Relaxed structures from a DFT study of an adlayer of Cp on Si-terminated tetragonal MoSi2(112)

They can include metastable forms and reference structures, such as a clean host or a free molecule. Learned potentials proposed many of the starting structures, and made any amorphous part.

A slab (C25H25Mo24Si60), relaxed in rev-vdW-DF2 with the first 48 atoms held:
134
Lattice="12.8556 0 0 -3.222 9.6417 0 0 0 27.5" pbc="T T F"
Si 3.178 3.18 6
Si 9.606 3.18 6
Si -0.039 6.394 6
Si 6.389 6.394 6
Si 3.172 9.608 6
Si 9.6 9.608 6
Si 5.609 2.397 6.673
Si 12.036 2.397 6.673
Si 2.392 5.611 6.673
Si 8.82 5.611 6.673
Si -0.825 8.825 6.673
Si 5.603 8.825 6.673
Mo 1.581 1.583 7.321
Mo 8.009 1.583 7.321
Mo 4.793 4.797 7.321
Mo 11.22 4.797 7.321
Mo 1.576 8.011 7.321
Mo 8.004 8.011 7.321
Si 3.982 0.769 7.968
Si 10.41 0.769 7.968
Si 0.765 3.983 7.968
Si 7.193 3.983 7.968
Si 3.977 7.197 7.968
Si 10.404 7.197 7.968
Si 3.196 3.199 8.641
Si 9.624 3.199 8.641
Si -0.02 6.413 8.641
Si 6.407 6.413 8.641
Si 3.191 9.627 8.641
Si 9.619 9.627 8.641
Mo 5.597 2.385 9.289
Mo 12.024 2.385 9.289
Mo 2.38 5.599 9.289
Mo 8.808 5.599 9.289
Mo -0.836 8.813 9.289
Mo 5.591 8.813 9.289
Si 1.57 1.571 9.937
Si 7.997 1.571 9.937
Si 4.781 4.785 9.937
Si 11.209 4.785 9.937
Si 1.564 7.999 9.937
Si 7.992 7.999 9.937
Si 4 0.787 10.609
Si 10.428 0.787 10.609
Si 0.784 4.001 10.609
Si 7.212 4.001 10.609
Si 3.995 7.215 10.609
Si 10.423 7.215 10.609
Mo 3.205 3.196 11.249
Mo 9.62 3.2 11.261
Mo -0.01 6.425 11.28
Mo 6.406 6.41 11.251
Mo 3.19 9.623 11.262
Mo 9.618 9.636 11.261
Si 5.623 2.391 11.876
Si 12.026 2.396 11.872
Si 2.39 5.618 11.882
Si 8.818 5.614 11.876
Si -0.817 8.828 11.884
Si 5.606 8.83 11.87
Si 1.578 1.594 12.731
Si 4.8 4.787 12.735
Si 11.191 4.766 12.673
Si 1.583 8.013 12.693
Si 7.994 1.567 12.788
Si 7.994 8.01 12.799
Mo 4.003 0.81 13.13
Mo 10.423 0.792 13.13
Mo 0.792 4.008 13.1
Mo 7.216 4.01 13.14
Mo 4.015 7.208 13.13
Mo 10.437 7.229 13.116
Si 3.176 3.18 13.834
Si 6.388 6.382 13.836
Si 9.592 3.168 13.859
Si 3.132 9.582 13.875
Si 9.602 9.615 13.861
Si -0.248 6.177 13.953
Si 2.466 5.619 14.439
Si -0.753 2.397 14.47
Si 5.608 2.492 14.495
Si 8.873 5.683 14.487
Si -0.763 8.88 14.454
Si 5.589 8.858 14.473
C 0.156 6.561 15.804
C 1.634 6.25 16.124
C -0.108 8.048 16.133
H 1.642 2.859 16.306
H -0.551 5.894 16.326
H 6.993 9.271 16.325
C -0.608 2.631 16.423
C 8.697 5.755 16.445
C 5.917 9.015 16.393
H 8.295 1.488 16.484
C 5.53 2.36 16.465
H -0.899 3.692 16.507
H 7.619 5.546 16.547
H 5.996 1.37 16.602
H 3.345 1.781 16.599
C 2.164 7.561 16.587
C 1.222 8.528 16.6
C 0.805 2.323 16.743
H 8.682 8.014 16.776
C 4.127 2.462 16.922
H 9.511 3.684 16.949
H 1.763 5.444 16.869
H 3.202 7.698 16.879
H -0.915 8.187 16.87
H 1.396 9.55 16.931
C 8.353 0.505 16.953
C 9.109 7.05 17.041
C 9.558 4.756 17.126
C 6.225 3.444 17.195
H 7.297 3.605 17.163
H 10.391 1.682 17.338
C 11.473 1.695 17.261
H 6.12 6.916 17.261
C 5.691 7.91 17.357
C 0.842 1.267 17.609
C 4.007 3.531 17.763
C 12.338 0.882 17.936
C 5.316 4.137 17.939
H 1.741 0.796 18.01
C 10.385 5.401 17.999
C 10.098 6.824 17.951
C 7.758 0.103 18.111
H 3.088 3.867 18.244
C 4.899 8.361 18.37
H 12.057 0.081 18.619
H 11.128 4.929 18.643
H 5.529 4.989 18.584
H -2.261 7.578 18.562
H 7.114 0.712 18.747
H 4.564 7.781 19.229

A slab (C25H25Mo24Si60), relaxed in rev-vdW-DF2 with the first 48 atoms held:
134
Lattice="12.8556 0 0 -3.222 9.6417 0 0 0 27.5" pbc="T T F"
Si 3.178 3.18 6
Si 9.606 3.18 6
Si -0.039 6.394 6
Si 6.389 6.394 6
Si 3.172 9.608 6
Si 9.6 9.608 6
Si 5.609 2.397 6.673
Si 12.036 2.397 6.673
Si 2.392 5.611 6.673
Si 8.82 5.611 6.673
Si -0.825 8.825 6.673
Si 5.603 8.825 6.673
Mo 1.581 1.583 7.321
Mo 8.009 1.583 7.321
Mo 4.793 4.797 7.321
Mo 11.22 4.797 7.321
Mo 1.576 8.011 7.321
Mo 8.004 8.011 7.321
Si 3.982 0.769 7.968
Si 10.41 0.769 7.968
Si 0.765 3.983 7.968
Si 7.193 3.983 7.968
Si 3.977 7.197 7.968
Si 10.404 7.197 7.968
Si 3.196 3.199 8.641
Si 9.624 3.199 8.641
Si -0.02 6.413 8.641
Si 6.407 6.413 8.641
Si 3.191 9.627 8.641
Si 9.619 9.627 8.641
Mo 5.597 2.385 9.289
Mo 12.024 2.385 9.289
Mo 2.38 5.599 9.289
Mo 8.808 5.599 9.289
Mo -0.836 8.813 9.289
Mo 5.591 8.813 9.289
Si 1.57 1.571 9.937
Si 7.997 1.571 9.937
Si 4.781 4.785 9.937
Si 11.209 4.785 9.937
Si 1.564 7.999 9.937
Si 7.992 7.999 9.937
Si 4 0.787 10.609
Si 10.428 0.787 10.609
Si 0.784 4.001 10.609
Si 7.212 4.001 10.609
Si 3.995 7.215 10.609
Si 10.423 7.215 10.609
Mo 9.622 3.2 11.242
Mo 6.406 6.413 11.243
Mo 3.201 3.199 11.258
Mo -0.027 6.415 11.257
Mo 3.191 9.628 11.253
Mo 9.619 9.623 11.264
Si 8.825 5.619 11.84
Si 5.61 2.401 11.866
Si 12.045 2.399 11.865
Si 2.393 5.621 11.867
Si -0.813 8.821 11.877
Si 5.607 8.83 11.861
Si 11.223 4.788 12.744
Si 1.579 1.591 12.761
Si 7.995 1.577 12.756
Si 4.784 4.793 12.764
Si 1.562 8.002 12.797
Si 7.988 8.018 12.754
Mo 4.008 0.796 13.142
Mo 10.432 0.802 13.131
Mo 0.798 4.009 13.126
Mo 7.23 4.023 13.139
Mo 4.003 7.223 13.123
Mo 10.436 7.225 13.163
Si 9.588 3.166 13.831
Si 6.352 6.415 13.842
Si 3.163 9.586 13.839
Si 12.783 0.003 13.862
Si 3.185 3.168 13.856
Si -0.032 6.39 13.856
Si 8.818 5.675 14.291
Si 5.701 2.397 14.468
Si 11.968 2.586 14.471
Si 2.481 5.579 14.468
Si 5.608 8.868 14.452
Si -0.925 9.002 14.486
H 7.221 1.974 16.228
H -1.142 5.113 16.199
H 8.003 8.208 16.265
C 6.192 2.367 16.363
C -0.929 2.858 16.421
C 2.713 5.642 16.403
C -0.902 8.884 16.424
C 5.852 8.978 16.384
H 9.269 0.417 16.477
H 3.806 5.788 16.455
C 11.286 4.186 16.577
H 6.704 4.58 16.565
H 2.042 7.803 16.564
H 0.119 8.491 16.569
H 0.14 2.797 16.667
C 7.011 8.104 16.703
H 2.725 1.443 16.819
H -2.074 6.97 16.828
C 1.918 6.783 16.922
C 2.111 0.576 17.048
C 6.181 3.72 16.982
H 5.127 0.494 17.113
C 11.023 1.931 17.122
H 2.626 3.476 17.077
C -1.938 8.026 17.051
H 11.228 0.872 17.249
C 10.097 4.025 17.235
C 2.225 4.481 17.18
C 4.766 8.48 17.249
C 5.355 1.546 17.271
H 3.783 8.938 17.317
H 9.383 4.813 17.477
C 9.933 2.626 17.573
C 6.611 7.178 17.626
C 1.081 0.493 17.932
C 1.052 6.325 17.872
C -2.657 8.775 17.932
C 1.254 4.898 18.04
C 5.223 7.416 17.969
H 9.079 2.212 18.112
C 5.414 3.681 18.106
H 7.233 6.389 18.052
C 4.899 2.333 18.284
H 0.315 6.917 18.415
H 0.692 1.305 18.547
H 9.365 8.427 18.541
H 0.695 4.273 18.737
H 4.641 6.843 18.691
H 5.195 4.518 18.767
H 4.235 2.019 19.088

A slab (C25H25Mo24Si60), relaxed in rev-vdW-DF2 with the first 48 atoms held:
134
Lattice="12.8556 0 0 -3.222 9.6417 0 0 0 27.5" pbc="T T F"
Si 3.178 3.18 6
Si 9.606 3.18 6
Si -0.039 6.394 6
Si 6.389 6.394 6
Si 3.172 9.608 6
Si 9.6 9.608 6
Si 5.609 2.397 6.673
Si 12.036 2.397 6.673
Si 2.392 5.611 6.673
Si 8.82 5.611 6.673
Si -0.825 8.825 6.673
Si 5.603 8.825 6.673
Mo 1.581 1.583 7.321
Mo 8.009 1.583 7.321
Mo 4.793 4.797 7.321
Mo 11.22 4.797 7.321
Mo 1.576 8.011 7.321
Mo 8.004 8.011 7.321
Si 3.982 0.769 7.968
Si 10.41 0.769 7.968
Si 0.765 3.983 7.968
Si 7.193 3.983 7.968
Si 3.977 7.197 7.968
Si 10.404 7.197 7.968
Si 3.196 3.199 8.641
Si 9.624 3.199 8.641
Si -0.02 6.413 8.641
Si 6.407 6.413 8.641
Si 3.191 9.627 8.641
Si 9.619 9.627 8.641
Mo 5.597 2.385 9.289
Mo 12.024 2.385 9.289
Mo 2.38 5.599 9.289
Mo 8.808 5.599 9.289
Mo -0.836 8.813 9.289
Mo 5.591 8.813 9.289
Si 1.57 1.571 9.937
Si 7.997 1.571 9.937
Si 4.781 4.785 9.937
Si 11.209 4.785 9.937
Si 1.564 7.999 9.937
Si 7.992 7.999 9.937
Si 4 0.787 10.609
Si 10.428 0.787 10.609
Si 0.784 4.001 10.609
Si 7.212 4.001 10.609
Si 3.995 7.215 10.609
Si 10.423 7.215 10.609
Mo 9.622 3.2 11.241
Mo 6.406 6.413 11.242
Mo 3.201 3.199 11.258
Mo -0.027 6.415 11.256
Mo 3.191 9.628 11.253
Mo 9.619 9.623 11.264
Si 8.826 5.619 11.84
Si 5.61 2.401 11.866
Si 12.045 2.399 11.866
Si 2.393 5.622 11.867
Si -0.813 8.821 11.876
Si 5.607 8.83 11.861
Si 11.222 4.788 12.744
Si 1.579 1.59 12.763
Si 7.995 1.577 12.755
Si 4.784 4.793 12.763
Si 1.563 8.002 12.799
Si 7.988 8.018 12.753
Mo 4.008 0.796 13.14
Mo 10.432 0.802 13.132
Mo 0.798 4.009 13.126
Mo 7.229 4.024 13.139
Mo 4.003 7.222 13.123
Mo 10.435 7.225 13.163
Si 9.587 3.167 13.83
Si 6.354 6.414 13.84
Si 3.166 9.586 13.84
Si 12.784 0.004 13.861
Si 3.185 3.167 13.856
Si -0.032 6.391 13.856
Si 8.815 5.677 14.292
Si 5.704 2.393 14.468
Si 11.963 2.592 14.472
Si 2.482 5.576 14.467
Si 5.618 8.86 14.454
Si -0.925 9.003 14.485
H 7.245 2.021 16.216
H -1.159 5.121 16.194
H 8.051 8.281 16.23
C 6.197 2.357 16.36
C -0.942 2.868 16.422
C 2.709 5.645 16.402
C -0.896 8.905 16.424
C 5.868 8.953 16.388
H 9.235 0.398 16.499
H 3.801 5.803 16.456
H 2.015 7.798 16.549
C 11.27 4.194 16.572
H 6.594 4.589 16.606
H 0.131 8.531 16.573
H 0.127 2.809 16.672
C 7.069 8.126 16.677
H 2.705 1.472 16.79
C 1.903 6.779 16.915
H -2.04 6.981 16.857
C 2.103 0.602 17.034
C 6.12 3.696 17.007
H 5.233 0.417 17.072
C 11.008 1.94 17.121
H 2.646 3.482 17.087
C -1.916 8.04 17.067
C 10.077 4.032 17.224
C 2.232 4.482 17.183
H 11.215 0.881 17.252
C 5.409 1.475 17.254
C 4.815 8.385 17.251
H 3.813 8.794 17.34
H 9.36 4.819 17.458
C 9.914 2.633 17.564
C 6.722 7.161 17.58
C 1.081 0.515 17.927
C 1.04 6.317 17.866
C 5.328 7.326 17.941
C -2.638 8.79 17.946
C 1.256 4.893 18.041
H 7.384 6.392 17.98
H 9.058 2.219 18.1
C 5.366 3.591 18.136
C 4.923 2.215 18.288
H 0.297 6.904 18.405
H 0.687 1.327 18.537
H 9.395 8.434 18.566
H 0.705 4.264 18.741
H 4.783 6.709 18.654
H 5.108 4.4 18.817
H 4.282 1.847 19.089

A slab (C25H25Mo24Si60), relaxed in rev-vdW-DF2 with the first 48 atoms held:
134
Lattice="12.8556 0 0 -3.222 9.6417 0 0 0 27.5" pbc="T T F"
Si 3.178 3.18 6
Si 9.606 3.18 6
Si -0.039 6.394 6
Si 6.389 6.394 6
Si 3.172 9.608 6
Si 9.6 9.608 6
Si 5.609 2.397 6.673
Si 12.036 2.397 6.673
Si 2.392 5.611 6.673
Si 8.82 5.611 6.673
Si -0.825 8.825 6.673
Si 5.603 8.825 6.673
Mo 1.581 1.583 7.321
Mo 8.009 1.583 7.321
Mo 4.793 4.797 7.321
Mo 11.22 4.797 7.321
Mo 1.576 8.011 7.321
Mo 8.004 8.011 7.321
Si 3.982 0.769 7.968
Si 10.41 0.769 7.968
Si 0.765 3.983 7.968
Si 7.193 3.983 7.968
Si 3.977 7.197 7.968
Si 10.404 7.197 7.968
Si 3.196 3.199 8.641
Si 9.624 3.199 8.641
Si -0.02 6.413 8.641
Si 6.407 6.413 8.641
Si 3.191 9.627 8.641
Si 9.619 9.627 8.641
Mo 5.597 2.385 9.289
Mo 12.024 2.385 9.289
Mo 2.38 5.599 9.289
Mo 8.808 5.599 9.289
Mo -0.836 8.813 9.289
Mo 5.591 8.813 9.289
Si 1.57 1.571 9.937
Si 7.997 1.571 9.937
Si 4.781 4.785 9.937
Si 11.209 4.785 9.937
Si 1.564 7.999 9.937
Si 7.992 7.999 9.937
Si 4 0.787 10.609
Si 10.428 0.787 10.609
Si 0.784 4.001 10.609
Si 7.212 4.001 10.609
Si 3.995 7.215 10.609
Si 10.423 7.215 10.609
Mo 3.205 3.196 11.249
Mo 9.62 3.199 11.261
Mo -0.01 6.425 11.279
Mo 6.406 6.41 11.251
Mo 3.19 9.623 11.262
Mo 9.618 9.636 11.262
Si 5.623 2.391 11.876
Si 12.026 2.396 11.872
Si 2.389 5.618 11.881
Si 8.818 5.615 11.876
Si -0.817 8.828 11.884
Si 5.606 8.83 11.87
Si 1.578 1.595 12.731
Si 4.799 4.788 12.733
Si 11.191 4.766 12.672
Si 1.582 8.013 12.694
Si 7.994 1.567 12.787
Si 7.993 8.009 12.801
Mo 4.002 0.81 13.13
Mo 10.423 0.792 13.13
Mo 0.792 4.008 13.099
Mo 7.215 4.01 13.14
Mo 4.015 7.208 13.13
Mo 10.438 7.229 13.116
Si 3.174 3.181 13.834
Si 6.386 6.382 13.835
Si 9.591 3.169 13.859
Si 3.129 9.583 13.875
Si 9.602 9.615 13.861
Si -0.249 6.176 13.955
Si 2.465 5.619 14.439
Si -0.757 2.4 14.47
Si 5.599 2.501 14.496
Si 8.871 5.683 14.486
Si -0.763 8.879 14.453
Si 5.584 8.863 14.475
C 0.155 6.561 15.806
C 1.634 6.248 16.125
C -0.105 8.049 16.133
H 1.632 2.85 16.313
H -0.552 5.896 16.33
H 6.985 9.279 16.329
C -0.619 2.635 16.423
C 8.69 5.763 16.443
C 5.911 9.019 16.396
H 8.281 1.489 16.488
C 5.515 2.366 16.465
H -0.906 3.698 16.505
H 7.61 5.56 16.542
H 5.998 1.384 16.603
H 3.339 1.75 16.591
C 2.166 7.559 16.586
C 1.226 8.527 16.597
C 0.791 2.32 16.748
H 8.685 8.023 16.765
C 4.109 2.443 16.919
H 1.763 5.441 16.868
H 3.205 7.694 16.877
H -0.91 8.191 16.871
H 1.403 9.55 16.927
C 8.341 0.507 16.955
H 9.489 3.689 16.956
C 9.107 7.057 17.035
C 9.543 4.761 17.13
C 6.188 3.462 17.198
H 7.257 3.642 17.167
H 10.372 1.696 17.334
C 11.455 1.704 17.26
H 6.121 6.921 17.264
C 5.688 7.913 17.359
C 0.82 1.265 17.617
C 3.969 3.507 17.762
C 12.313 0.888 17.94
C 5.265 4.137 17.94
C 10.092 6.829 17.948
H 1.715 0.791 18.021
C 10.371 5.404 18.002
C 7.748 0.102 18.114
H 3.043 3.826 18.241
C 4.895 8.362 18.372
H 12.025 0.089 18.624
H 11.111 4.931 18.648
H 5.46 4.993 18.587
H -2.264 7.583 18.557
H 7.102 0.709 18.75
H 4.562 7.781 19.232

A slab (C30H30Mo24Si60), relaxed in rev-vdW-DF2 with the first 48 atoms held:
144
Lattice="12.8556 0 0 -3.222 9.6417 0 0 0 27.5" pbc="T T F"
Si 3.178 3.18 6
Si 9.606 3.18 6
Si -0.039 6.394 6
Si 6.389 6.394 6
Si 3.172 9.608 6
Si 9.6 9.608 6
Si 5.609 2.397 6.673
Si 12.036 2.397 6.673
Si 2.392 5.611 6.673
Si 8.82 5.611 6.673
Si -0.825 8.825 6.673
Si 5.603 8.825 6.673
Mo 1.581 1.583 7.321
Mo 8.009 1.583 7.321
Mo 4.793 4.797 7.321
Mo 11.22 4.797 7.321
Mo 1.576 8.011 7.321
Mo 8.004 8.011 7.321
Si 3.982 0.769 7.968
Si 10.41 0.769 7.968
Si 0.765 3.983 7.968
Si 7.193 3.983 7.968
Si 3.977 7.197 7.968
Si 10.404 7.197 7.968
Si 3.196 3.199 8.641
Si 9.624 3.199 8.641
Si -0.02 6.413 8.641
Si 6.407 6.413 8.641
Si 3.191 9.627 8.641
Si 9.619 9.627 8.641
Mo 5.597 2.385 9.289
Mo 12.024 2.385 9.289
Mo 2.38 5.599 9.289
Mo 8.808 5.599 9.289
Mo -0.836 8.813 9.289
Mo 5.591 8.813 9.289
Si 1.57 1.571 9.937
Si 7.997 1.571 9.937
Si 4.781 4.785 9.937
Si 11.209 4.785 9.937
Si 1.564 7.999 9.937
Si 7.992 7.999 9.937
Si 4 0.787 10.609
Si 10.428 0.787 10.609
Si 0.784 4.001 10.609
Si 7.212 4.001 10.609
Si 3.995 7.215 10.609
Si 10.423 7.215 10.609
Mo 3.2 3.2 11.253
Mo 9.627 3.2 11.253
Mo -0.017 6.414 11.253
Mo 6.411 6.414 11.253
Mo 3.194 9.628 11.253
Mo 9.622 9.629 11.252
Si 5.613 2.405 11.869
Si 12.04 2.406 11.869
Si 2.397 5.619 11.868
Si 8.824 5.619 11.869
Si -0.819 8.832 11.868
Si 5.609 8.832 11.868
Si 1.582 1.575 12.771
Si 8.009 1.574 12.774
Si 4.793 4.788 12.776
Si 11.221 4.788 12.776
Si 1.577 8.002 12.772
Si 8.003 8.001 12.774
Mo 4.011 0.793 13.124
Mo 10.439 0.793 13.124
Mo 0.796 4.007 13.123
Mo 7.224 4.007 13.124
Mo 4.006 7.221 13.122
Mo 10.434 7.222 13.121
Si 3.187 3.162 13.845
Si 9.616 3.158 13.846
Si -0.031 6.378 13.845
Si 6.399 6.375 13.847
Si 3.178 9.588 13.847
Si 9.607 9.586 13.841
Si -0.72 2.353 14.468
Si 5.694 2.364 14.468
Si 2.47 5.586 14.47
Si 8.914 5.571 14.469
Si -0.755 8.803 14.468
Si 5.68 8.794 14.468
H 2.373 0.639 16.27
H 8.802 0.621 16.282
H -0.873 3.817 16.278
H 5.577 3.829 16.284
H 8.821 7.04 16.289
H 2.398 7.067 16.276
C -0.651 2.735 16.367
C 5.758 2.74 16.369
H 1.622 2.84 16.444
H -1.57 5.993 16.418
C 2.562 5.976 16.37
H 4.839 5.966 16.427
C 9.01 5.952 16.37
C -0.709 9.186 16.367
C 5.751 9.172 16.369
H 8.024 9.168 16.438
H 8.032 2.762 16.473
H 1.56 9.131 16.509
C 7.102 2.439 16.934
C 0.709 2.49 16.921
C 3.913 5.658 16.909
C 10.369 5.656 16.898
C 7.098 8.855 16.915
C 0.612 8.844 16.958
H -2.768 8.722 17.224
C 4.815 2.132 17.337
H 10.211 2.12 17.279
H 3.733 2.188 17.25
H 7.012 5.381 17.301
H 0.548 5.459 17.298
C -1.69 8.628 17.328
H 3.732 8.647 17.283
C 11.295 2.103 17.352
C 8.096 5.334 17.361
C 1.631 5.394 17.365
C 4.815 8.578 17.352
C 0.59 1.817 18.097
C 6.944 1.757 18.101
C 3.77 4.988 18.085
C 10.248 4.962 18.063
C 0.411 8.185 18.132
C 6.951 8.175 18.085
C 5.527 1.571 18.353
C 12.039 1.58 18.366
C 2.357 4.832 18.371
C 8.839 4.767 18.351
C 5.535 8.011 18.359
C -1.016 8.06 18.365
H 7.745 1.395 18.747
H 1.41 1.493 18.738
H 4.579 4.618 18.716
H 11.066 4.6 18.684
H 7.756 7.803 18.718
H 1.188 7.804 18.795
H 5.108 1.045 19.21
H 11.65 1.048 19.234
H 8.447 4.231 19.215
H 1.949 4.32 19.242
H 5.123 7.494 19.225
H -1.467 7.567 19.226

A slab (C30H30Mo24Si60), relaxed in rev-vdW-DF2 with the first 48 atoms held:
144
Lattice="12.8556 0 0 -3.222 9.6417 0 0 0 27.5" pbc="T T F"
Si 3.178 3.18 6
Si 9.606 3.18 6
Si -0.039 6.394 6
Si 6.389 6.394 6
Si 3.172 9.608 6
Si 9.6 9.608 6
Si 5.609 2.397 6.673
Si 12.036 2.397 6.673
Si 2.392 5.611 6.673
Si 8.82 5.611 6.673
Si -0.825 8.825 6.673
Si 5.603 8.825 6.673
Mo 1.581 1.583 7.321
Mo 8.009 1.583 7.321
Mo 4.793 4.797 7.321
Mo 11.22 4.797 7.321
Mo 1.576 8.011 7.321
Mo 8.004 8.011 7.321
Si 3.982 0.769 7.968
Si 10.41 0.769 7.968
Si 0.765 3.983 7.968
Si 7.193 3.983 7.968
Si 3.977 7.197 7.968
Si 10.404 7.197 7.968
Si 3.196 3.199 8.641
Si 9.624 3.199 8.641
Si -0.02 6.413 8.641
Si 6.407 6.413 8.641
Si 3.191 9.627 8.641
Si 9.619 9.627 8.641
Mo 5.597 2.385 9.289
Mo 12.024 2.385 9.289
Mo 2.38 5.599 9.289
Mo 8.808 5.599 9.289
Mo -0.836 8.813 9.289
Mo 5.591 8.813 9.289
Si 1.57 1.571 9.937
Si 7.997 1.571 9.937
Si 4.781 4.785 9.937
Si 11.209 4.785 9.937
Si 1.564 7.999 9.937
Si 7.992 7.999 9.937
Si 4 0.787 10.609
Si 10.428 0.787 10.609
Si 0.784 4.001 10.609
Si 7.212 4.001 10.609
Si 3.995 7.215 10.609
Si 10.423 7.215 10.609
Mo 3.192 9.631 11.246
Mo 9.619 9.631 11.246
Mo 3.199 3.2 11.253
Mo 9.627 3.2 11.253
Mo -0.016 6.413 11.255
Mo 6.412 6.413 11.255
Si 5.608 2.411 11.872
Si 12.036 2.411 11.873
Si 2.398 5.617 11.869
Si 8.826 5.616 11.869
Si -0.816 8.83 11.869
Si 5.612 8.83 11.869
Si 1.581 1.577 12.762
Si 8.009 1.577 12.761
Si 4.79 4.788 12.796
Si 11.218 4.788 12.797
Si 1.575 7.999 12.765
Si 8.004 8 12.764
Mo 4.009 0.792 13.131
Mo 10.436 0.792 13.131
Mo 0.797 4.006 13.129
Mo 7.225 4.005 13.129
Mo 4.005 7.227 13.113
Mo 10.432 7.227 13.113
Si 6.39 6.393 13.849
Si 3.166 9.587 13.821
Si 9.595 9.587 13.823
Si 3.185 3.16 13.85
Si 9.612 3.161 13.851
Si -0.037 6.391 13.851
Si -0.695 2.34 14.475
Si 5.733 2.341 14.474
Si 2.459 5.603 14.471
Si 8.877 5.611 14.47
Si -0.811 8.857 14.479
Si 5.613 8.863 14.479
H 2.563 7.129 16.249
H 9.005 7.136 16.246
H 2.403 0.689 16.3
H 8.825 0.7 16.296
H -1.069 3.749 16.271
H 5.351 3.753 16.264
H -1.508 5.905 16.325
H 4.931 5.943 16.318
C -0.735 2.695 16.373
C 5.687 2.7 16.371
C 2.654 6.031 16.359
C 9.073 6.037 16.358
C -0.952 9.236 16.382
C 5.466 9.248 16.381
H 1.502 3.042 16.634
H 7.922 3.053 16.64
H 3.22 9.315 16.727
H 9.66 9.292 16.742
C 10.424 5.634 16.835
C 4.014 5.654 16.831
C 0.589 2.623 17.049
H 1.155 8.649 17.041
H 3.697 1.905 17.137
H 10.133 1.899 17.146
C 7.008 2.634 17.053
H 7.566 8.654 17.056
C -2.225 8.927 17.075
C 4.186 8.948 17.067
C 0.087 8.6 17.238
C 6.497 8.613 17.248
C 4.768 1.99 17.293
C 11.205 1.982 17.297
C 1.75 5.515 17.416
C 8.155 5.542 17.413
H 0.668 5.62 17.395
H 7.076 5.669 17.389
C 3.902 4.998 18.018
C 10.295 4.983 18.024
C 0.442 1.975 18.235
C 6.856 1.992 18.242
C -1.96 8.22 18.204
C 4.441 8.246 18.202
C -0.525 8.007 18.299
C 5.875 8.028 18.308
C 5.466 1.591 18.391
C 11.908 1.576 18.389
C 2.501 4.919 18.384
C 8.891 4.936 18.385
H 4.726 4.598 18.611
H 11.108 4.569 18.62
H 1.237 1.757 18.949
H 3.698 7.889 18.916
H 10.158 7.858 18.921
H 7.648 1.78 18.961
H -0.027 7.452 19.094
H 6.366 7.475 19.109
H 11.502 1.034 19.243
H 5.057 1.054 19.247
H 2.115 4.43 19.278
H 8.493 4.457 19.28
